Relaxed point defects in TaLi3O4 (C2/c)

Each is one defect in a periodic cell, named by the atoms that it adds and removes. Nearby atoms may have rearranged, and its site needn't be the most stable one. Unless it was free, the lattice is the bulk crystal's, which may come from another functional.

One Ta vacancy (Li48O64Ta15, net moment 1 μB), relaxed in r2SCAN:
127
Lattice="-4.2597 0 -8.2623 8.4787 -8.4946 -0.0035 -21.2172 0 -8.2554" pbc="T T T"
O -17.016 -7.549 -15.578
O -21.246 -3.344 -15.568
Li -17.265 -5.57 -15.41
O -19.232 -5.322 -15.409
O -23.457 -1.057 -15.415
O -16.903 -5.279 -13.514
O -12.896 -5.278 -13.528
Ta -19.082 -1.191 -13.522
O -14.905 -7.316 -13.368
Ta -15.026 -5.444 -13.422
O -19.093 -3.105 -13.399
O -21.082 -1.051 -13.393
Li -12.746 -7.557 -13.332
O -10.595 -7.539 -13.328
O -14.924 -3.281 -13.318
O -17.153 -1.11 -13.316
Li -17.073 -3.121 -13.134
Li -12.652 -5.3 -11.528
O -14.86 -5.178 -11.465
Li -12.827 -1.006 -11.542
Li -15.049 -7.62 -11.359
Ta -10.446 -7.348 -11.358
O -10.613 -5.437 -11.402
Li -10.744 -3.44 -11.388
Li -19.326 -3.314 -11.371
O -14.83 -1.186 -11.391
Li -21.142 -1.047 -11.399
Li -17.002 -0.997 -11.369
O -19.127 -0.89 -11.398
Li -6.539 -7.672 -11.313
O -12.636 -7.391 -11.262
Li -8.522 -5.327 -11.26
O -12.839 -3.2 -11.321
Ta -14.722 -3.059 -11.326
O -8.583 -7.425 -11.216
Li -16.986 -5.322 -11.229
O -16.839 -3.236 -11.207
Li -12.493 -3.478 -9.461
Li -10.543 -1.02 -9.492
O -2.289 -7.457 -9.396
O -10.782 -7.429 -9.373
Li -6.41 -5.275 -9.408
O -14.965 -3.203 -9.357
O -6.528 -3.188 -9.406
Li -19.113 -1.035 -9.391
Li -8.276 -7.676 -9.262
Li 0.131 -7.594 -9.317
O -6.223 -7.519 -9.321
Ta -12.89 -7.299 -9.328
O -4.305 -5.352 -9.317
Li -14.868 -5.292 -9.327
Li -4.099 -3.342 -9.303
O -10.534 -3.203 -9.32
Ta -17.149 -3.057 -9.263
Ta -8.646 -3.058 -9.295
Li -6.404 -1.007 -9.26
Ta -4.363 -7.201 -9.204
Li -10.657 -5.316 -9.198
O -8.507 -5.168 -9.177
Li -2.173 -5.22 -9.231
O -17.005 -1.189 -9.224
O -8.538 -1.168 -9.216
O -12.773 -5.408 -9.149
O -12.618 -1.129 -9.002
Li -14.919 -1.049 -9.05
O -12.298 -1.566 -7.739
O -4.21 -7.318 -7.351
O -11.061 -1.223 -7.387
Li -10.534 -7.521 -7.33
Li -2.177 -7.411 -7.329
O -0.024 -7.359 -7.287
O -8.49 -7.322 -7.281
O -8.483 -3.297 -7.322
Li -6.298 -3.259 -7.325
O -4.244 -3.067 -7.29
Li -8.29 -0.854 -7.27
Li -6.308 -7.523 -7.177
Ta -8.334 -5.458 -7.217
Ta 0.103 -5.476 -7.2
O -6.471 -5.293 -7.18
Li -4.427 -5.182 -7.206
Li -15.021 -3.158 -7.241
Ta -4.105 -1.19 -7.233
Li 2.103 -7.474 -7.14
O -10.484 -5.259 -7.118
O -2.014 -5.311 -7.113
Li -10.426 -3.246 -7.066
Li -2.141 -3.207 -7.097
O -14.948 -1.084 -7.13
O -6.267 -1.057 -7.132
Li -17.004 -0.89 -7.13
Li -4.255 -7.617 -5.417
O -8.366 -1.096 -5.269
O -4.396 -1.05 -5.267
Li 4.233 -7.491 -5.205
O -4.159 -5.287 -5.199
O -0.17 -5.344 -5.249
Li -6.155 -5.205 -5.153
Li 2.292 -5.054 -5.159
Li -8.476 -3.197 -5.234
Li 0.015 -3.094 -5.227
Li -1.846 -0.859 -5.168
Li -0.146 -7.577 -5.12
O 2.085 -7.58 -5.071
O -2.193 -7.378 -5.137
Ta -2.302 -5.491 -5.139
Li -4.296 -3.27 -5.089
O -2.158 -3.331 -5.059
O -6.367 -3.112 -5.107
Ta -6.485 -1.241 -5.147
Li -10.948 -0.976 -5.131
O 2.099 -5.411 -3.16
O -2.126 -5.192 -3.193
Li 0.021 -5.23 -3.199
O -2.142 -1.164 -3.158
O -6.357 -0.958 -3.202
Li -4.187 -0.993 -3.196
Ta 2.201 -7.285 -3.137
Ta -1.991 -3.036 -3.12
O 0.129 -7.537 -2.971
O 4.093 -7.438 -3.048
O -4.138 -3.196 -2.99
O -0.121 -3.184 -3.048
O 6.443 -7.434 -1.101
O 2.202 -3.192 -1.088
O 4.209 -5.197 -0.911
O -0.029 -0.914 -0.924
